Relaxed surfaces of Mo2ZnSi2 (P4/mbm)

Miller indices refer to the conventional cell with roughly a = 6.5 Å, c = 3.3 Å. A slab's termination, or an adsorbate's site, needn't be the most stable one. Unless it was free, the lattice is the bulk crystal's, which may come from another functional.

A (211) slab (40 Mo, 40 Si and 20 Zn atoms), relaxed in r2SCAN:
100
Lattice="9.2939 0 0 -4.4859 13.7236 0 0 0 25.5054" pbc="T T F"
Zn 2.197 0.86 7.672
Si 4.045 3.113 8.034
Zn 4.969 7.804 8.019
Si 0.698 13.605 7.98
Si -1.79 6.855 8.109
Si -2.85 9.91 8.196
Si -0.464 1.686 8.321
Zn -1.128 4.155 8.307
Si 3.081 5.301 8.346
Mo 0.717 6.139 8.35
Si 1.929 8.561 8.329
Zn 1.259 11.027 8.293
Si -3.78 12.156 8.318
Mo 3.159 12.979 8.349
Mo 5.563 5.225 8.448
Mo -1.332 12.14 8.461
Mo 1.478 3.327 8.559
Mo 3.856 10.233 8.602
Mo 6.231 2.054 8.839
Mo -0.632 8.941 8.861
Zn 3.836 1.23 9.725
Mo 0.921 0.3 10.196
Mo 3.301 7.144 10.172
Si 7.71 0.636 10.318
Si 6.591 4.015 10.296
Si 0.812 7.505 10.333
Si -0.28 10.875 10.305
Mo 4.052 3.89 10.619
Mo -1.288 6.139 10.59
Mo -2.837 10.755 10.637
Mo 1.112 13.01 10.594
Zn 1.507 5.059 10.695
Si 4.44 9.329 10.726
Zn 3.937 11.9 10.715
Si 1.932 2.575 10.774
Si 5.478 6.094 10.756
Si -1.459 12.863 10.85
Mo 1.831 9.72 10.942
Mo -0.606 2.856 10.964
Zn -0.956 8.812 11.598
Zn 6.026 1.985 11.675
Mo 3.321 1.086 12.397
Mo 5.727 7.931 12.395
Si 0.783 1.393 12.502
Si -0.302 4.787 12.485
Si 3.198 8.24 12.491
Si 2.108 11.648 12.473
Mo 7.968 0.09 12.742
Mo 6.443 4.635 12.752
Zn 3.767 5.788 12.753
Mo 1.091 6.941 12.753
Mo -0.434 11.487 12.763
Zn -3.123 12.65 12.753
Si 4.336 3.337 13.014
Si -1.458 6.79 13.021
Si -2.543 10.184 13.004
Si 0.94 13.652 13.032
Mo 1.807 3.645 13.111
Mo 4.213 10.491 13.108
Zn 1.508 9.592 13.831
Zn -0.804 2.764 13.907
Mo -1.154 8.72 14.541
Mo 5.703 1.857 14.564
Si 2.056 5.483 14.75
Si 5.602 9.002 14.731
Si 4.507 12.438 14.655
Si 3.094 2.248 14.779
Zn 6.027 6.518 14.811
Zn -0.889 13.4 14.791
Mo 1.077 0.822 14.868
Mo -0.472 5.438 14.915
Mo 3.482 7.687 14.886
Mo 1.936 12.291 14.911
Si 7.814 0.702 15.2
Si 6.722 4.072 15.173
Si 0.943 7.561 15.209
Si -0.176 10.941 15.187
Mo 4.233 4.432 15.333
Mo -2.681 11.276 15.309
Zn 3.698 10.347 15.78
Mo 8.166 2.636 16.644
Mo 1.302 9.523 16.667
Mo 3.678 1.343 16.903
Mo 6.056 8.25 16.946
Mo 4.38 13.16 17.045
Mo 1.971 6.352 17.057
Zn 6.275 0.55 17.212
Si 5.605 3.016 17.177
Mo 6.817 5.437 17.156
Si 4.453 6.276 17.159
Zn -0.632 7.422 17.198
Si -1.296 9.891 17.184
Mo -0.111 12.321 17.156
Si -2.466 13.144 17.188
Si 1.09 1.667 17.309
Si 0.03 4.722 17.396
Zn 2.565 3.772 17.487
Si 3.489 8.463 17.472
Si 2.35 11.695 17.525
Zn 5.337 10.717 17.834

A (211) slab (20 Mo, 20 Si and 10 Zn atoms), relaxed in r2SCAN with the first 17 atoms held:
50
Lattice="7.2707 0 0 -3.0729 8.7712 0 0 0 24.7788" pbc="T T F"
Zn 3.43 5.022 10.934
Mo 5.158 2.774 11.66
Si -0.225 6.91 11.741
Si 5.715 0.278 11.79
Zn 0.562 1.641 12.026
Mo 0.755 4.563 12.032
Mo 4.568 7.491 12.021
Si 2.681 3.004 12.263
Si -1.723 5.144 12.311
Mo 3.237 0.509 12.392
Zn 1.893 7.031 13.119
Mo 3.622 4.783 13.845
Si 1.311 0.148 13.926
Si 4.178 2.287 13.975
Mo 6.104 0.729 14.206
Zn -0.974 3.65 14.211
Mo -0.782 6.572 14.217
Si 2.909 2.798 7.301
Si -1.556 5.03 7.265
Zn 0.656 6.326 7.539
Si 1.177 1.212 7.615
Mo -1.811 7.503 7.629
Si 2.695 7.751 7.668
Mo 0.478 3.554 7.756
Mo 3.529 0.257 7.868
Mo 3.286 5.204 8.131
Zn 5.035 2.958 8.534
Mo 6.672 0.785 9.434
Si 1.311 4.926 9.576
Si 4.134 7.061 9.597
Mo 2.267 2.546 9.893
Mo -1.174 5.506 9.878
Si 4.221 1.01 10.039
Zn -1.101 8.556 10.001
Si -0.207 3.154 10.105
Mo 1.705 7.28 10.234
Si 1.188 4.994 14.475
Si 4.016 7.146 14.507
Mo 1.696 2.517 14.582
Zn 3.535 0.098 15.115
Mo 2.056 6.849 15.959
Mo 4.731 2.948 16.236
Mo -2.388 8.559 16.335
Si -0.124 2.116 16.459
Si 2.55 4.263 16.478
Mo -0.101 4.611 16.488
Zn 4.675 5.698 16.497
Si 5.425 0.464 16.785
Si -0.334 7.126 16.828
Zn 2.624 1.52 17.147

A (100) slab (16 Mo, 16 Si and 8 Zn atoms), relaxed in r2SCAN:
40
Lattice="3.3423 0 0 0 12.9139 0 0 0 27.4939" pbc="T T F"
Zn 1.671 0.111 7.422
Si 1.671 10.513 7.96
Si 1.671 3.913 8.12
Mo 0 2.11 8.501
Mo 0 8.818 8.658
Mo 0 5.312 9.43
Si 1.671 7.198 9.43
Mo 0 11.823 9.499
Si 1.671 0.821 9.753
Zn 1.671 3.223 10.541
Zn 1.671 9.706 10.54
Si 1.671 5.644 11.301
Si 1.671 12.063 11.397
Mo 0 7.549 11.561
Mo 0 1.078 11.658
Mo 0 4.311 12.646
Mo 0 10.769 12.691
Si 1.671 2.383 12.928
Si 1.671 8.832 12.886
Zn 1.671 6.455 13.693
Zn 1.671 0.002 13.801
Si 1.671 4.074 14.566
Si 1.671 10.539 14.608
Mo 0 2.146 14.848
Mo 0 8.602 14.802
Mo 0 5.379 15.835
Mo 0 11.821 15.933
Si 1.671 7.308 16.097
Si 1.671 0.813 16.193
Zn 1.671 3.234 16.953
Zn 1.671 9.664 16.954
Si 1.671 5.636 17.741
Mo 0 7.548 17.995
Mo 0 1.145 18.064
Si 1.671 12.173 18.064
Mo 0 10.553 18.836
Mo 0 4.347 18.993
Si 1.671 2.544 19.374
Si 1.671 8.858 19.534
Zn 1.671 6.346 20.072

A (201) slab (20 Mo, 20 Si and 10 Zn atoms), relaxed in r2SCAN:
50
Lattice="6.4569 0 0 0 9.2939 0 0 0 25.0812" pbc="T T F"
Si 4.099 4.195 7.208
Si 5.587 8.842 7.208
Mo 4.257 1.61 7.744
Mo 5.428 6.257 7.744
Zn 6.443 3.761 7.881
Zn 3.243 8.408 7.881
Si 2.33 3.059 8.273
Si 0.898 7.706 8.273
Mo 1.153 0.871 8.382
Mo 2.075 5.518 8.382
Si 5.67 1.971 9.597
Si 4.015 6.618 9.597
Mo 4.3 4.04 9.895
Mo 5.386 8.687 9.895
Zn 3.238 1.454 10.264
Zn 6.447 6.101 10.264
Mo 1.103 3.317 10.629
Mo 2.125 7.964 10.629
Si 0.855 0.781 10.822
Si 2.374 5.428 10.822
Si 5.625 4.347 11.925
Si 4.06 8.994 11.925
Mo 5.383 1.794 12.166
Mo 4.302 6.441 12.166
Zn 3.228 3.767 12.541
Zn 0 8.414 12.541
Mo 2.155 1.093 12.916
Mo 1.074 5.74 12.916
Si 0.832 3.187 13.156
Si 2.397 7.834 13.156
Si 4.083 2.106 14.259
Si 5.602 6.753 14.259
Mo 5.353 4.217 14.452
Mo 4.332 8.864 14.452
Zn 0.01 1.433 14.817
Zn 3.218 6.079 14.817
Mo 2.157 3.494 15.186
Mo 1.071 8.141 15.186
Si 2.442 0.916 15.484
Si 0.787 5.563 15.484
Mo 4.382 2.016 16.699
Mo 5.304 6.663 16.699
Si 4.126 4.475 16.808
Si 5.559 9.122 16.808
Zn 0.014 3.773 17.2
Zn 3.214 8.42 17.2
Mo 1.029 1.277 17.337
Mo 2.2 5.924 17.337
Si 2.358 3.339 17.873
Si 0.87 7.986 17.873

A (110) slab (12 Mo, 12 Si and 6 Zn atoms), relaxed in r2SCAN:
30
Lattice="3.3423 0 0 0 9.1315 0 0 0 28.2772" pbc="T T F"
Zn 1.671 0.064 7.391
Mo 0 2.083 8.179
Si 1.671 6.831 8.311
Si 1.671 3.507 9.337
Mo 0 5.34 9.598
Si 1.671 1.128 9.667
Mo 0 8.408 9.674
Si 1.671 6.851 10.747
Mo 0 2.327 11.142
Zn 1.671 4.542 11.773
Zn 1.671 0.003 11.889
Mo 0 6.841 12.609
Si 1.671 2.306 12.945
Mo 0 0.756 14.139
Mo 0 3.825 14.139
Si 1.671 5.645 14.139
Si 1.671 8.026 14.139
Si 1.671 2.306 15.333
Mo 0 6.841 15.668
Zn 1.671 0.003 16.388
Zn 1.671 4.542 16.505
Mo 0 2.327 17.136
Si 1.671 6.851 17.53
Si 1.671 1.128 18.611
Mo 0 8.408 18.603
Mo 0 5.34 18.679
Si 1.671 3.507 18.94
Si 1.671 6.831 19.966
Mo 0 2.083 20.098
Zn 1.671 0.064 20.886

A (210) slab (32 Mo, 32 Si and 16 Zn atoms), relaxed in r2SCAN:
80
Lattice="3.3423 0 0 0 28.8763 0 0 0 26.1305" pbc="T T F"
Zn 1.671 27.611 7.45
Si 1.671 10.298 7.575
Si 1.671 24.93 7.555
Si 1.671 21.244 7.704
Si 1.671 6.642 7.792
Mo 0 23.073 8.332
Mo 0 8.467 8.398
Zn 1.671 17.379 8.468
Zn 1.671 2.822 8.571
Mo 0 15.115 8.763
Mo 0 19.703 8.765
Mo 0 0.492 8.855
Mo 0 5.146 8.897
Mo 0 11.487 9.187
Mo 0 26.024 9.294
Si 1.671 13.371 9.439
Si 1.671 9.681 9.866
Si 1.671 24.193 9.859
Si 1.671 27.784 9.885
Zn 1.671 21.627 10.166
Zn 1.671 7.105 10.253
Si 1.671 15.586 10.45
Si 1.671 19.089 10.427
Si 1.671 1.164 10.577
Si 1.671 4.582 10.574
Mo 0 17.311 11.142
Mo 0 2.844 11.311
Zn 1.671 11.626 11.464
Mo 0 13.937 11.504
Mo 0 9.107 11.612
Mo 0 23.596 11.619
Zn 1.671 25.993 11.651
Mo 0 28.388 11.701
Mo 0 20.234 12.069
Mo 0 5.766 12.19
Si 1.671 7.506 12.75
Si 1.671 18.401 12.706
Si 1.671 21.974 12.673
Si 1.671 3.949 12.895
Zn 1.671 15.881 12.981
Zn 1.671 1.444 13.15
Si 1.671 13.377 13.236
Si 1.671 9.82 13.381
Si 1.671 27.801 13.424
Si 1.671 24.228 13.458
Mo 0 11.56 13.94
Mo 0 25.968 14.061
Mo 0 17.814 14.429
Mo 0 8.219 14.519
Zn 1.671 20.209 14.48
Mo 0 22.606 14.512
Mo 0 3.389 14.627
Zn 1.671 5.699 14.666
Mo 0 14.482 14.819
Mo 0 0.014 14.989
Si 1.671 12.744 15.556
Si 1.671 16.162 15.553
Si 1.671 1.74 15.681
Si 1.671 27.113 15.703
Zn 1.671 10.221 15.877
Zn 1.671 24.575 15.965
Si 1.671 18.418 16.245
Si 1.671 7.645 16.264
Si 1.671 22.009 16.271
Si 1.671 3.954 16.691
Mo 0 20.178 16.836
Mo 0 5.839 16.943
Mo 0 12.18 17.233
Mo 0 16.834 17.276
Mo 0 2.211 17.367
Mo 0 26.499 17.366
Zn 1.671 14.504 17.559
Mo 0 8.858 17.733
Zn 1.671 28.823 17.663
Mo 0 23.129 17.798
Si 1.671 10.684 18.338
Si 1.671 24.958 18.427
Si 1.671 7.028 18.556
Si 1.671 21.272 18.576
Zn 1.671 18.591 18.68

A (221) slab (24 Mo, 24 Si and 12 Zn atoms), relaxed in r2SCAN:
60
Lattice="9.1315 0 0 4.5657 8.0951 0 0 0 25.8907" pbc="T T F"
Si 11.618 4.651 7.21
Mo 4.059 6.5 7.822
Si 1.104 0.23 7.855
Mo 2.393 2.305 8.074
Zn 4.663 3.909 8.157
Si 8.039 8.043 8.179
Zn 9.094 4.948 8.373
Mo 6.487 5.953 8.668
Si 6.97 3.438 8.796
Si 11.341 7.571 9.041
Mo 8.392 1.383 9.246
Mo 5.243 1.418 9.267
Mo 11.471 5.144 9.837
Si 10.192 2.898 10.033
Si 3.454 2.863 10.177
Zn 9.135 7.006 10.192
Zn 4.538 7.085 10.325
Mo 2.269 0.611 10.491
Si 6.845 2.224 11.037
Si 6.825 6.279 11.004
Mo 5.314 4.227 11.09
Mo 8.371 4.256 11.054
Mo 11.402 7.88 11.684
Zn 4.57 1.593 12.011
Zn 9.132 1.596 11.97
Si 3.462 5.601 12.034
Si 10.224 5.605 12.003
Mo 2.264 3.36 12.351
Si 2.276 0.947 12.908
Mo 8.382 7.007 12.922
Si 6.856 4.943 12.983
Mo 5.315 6.978 12.969
Mo 6.868 2.529 13.539
Si 5.669 0.289 13.857
Si 8.038 0.284 13.888
Zn 4.562 4.297 13.88
Zn 9.13 4.293 13.92
Mo 11.427 6.104 14.206
Mo 9.892 1.634 14.837
Mo 3.817 1.662 14.8
Si 2.286 3.666 14.854
Si 6.873 7.706 14.886
Mo 6.863 5.278 15.4
Zn 9.159 6.9 15.566
Si 5.677 3.027 15.714
Zn 4.562 6.978 15.699
Si 8.071 2.992 15.858
Mo 6.792 0.746 16.054
Mo 3.889 4.472 16.624
Mo 9.871 4.506 16.645
Si 11.488 6.414 16.85
Si 2.162 2.451 17.094
Mo 7.211 8.032 17.222
Zn 9.169 0.941 17.518
Zn 4.469 1.981 17.733
Si 5.659 5.942 17.711
Mo 6.738 3.585 17.817
Si 8.027 5.66 18.036
Mo 9.638 7.485 18.068
Si 6.645 1.239 18.681
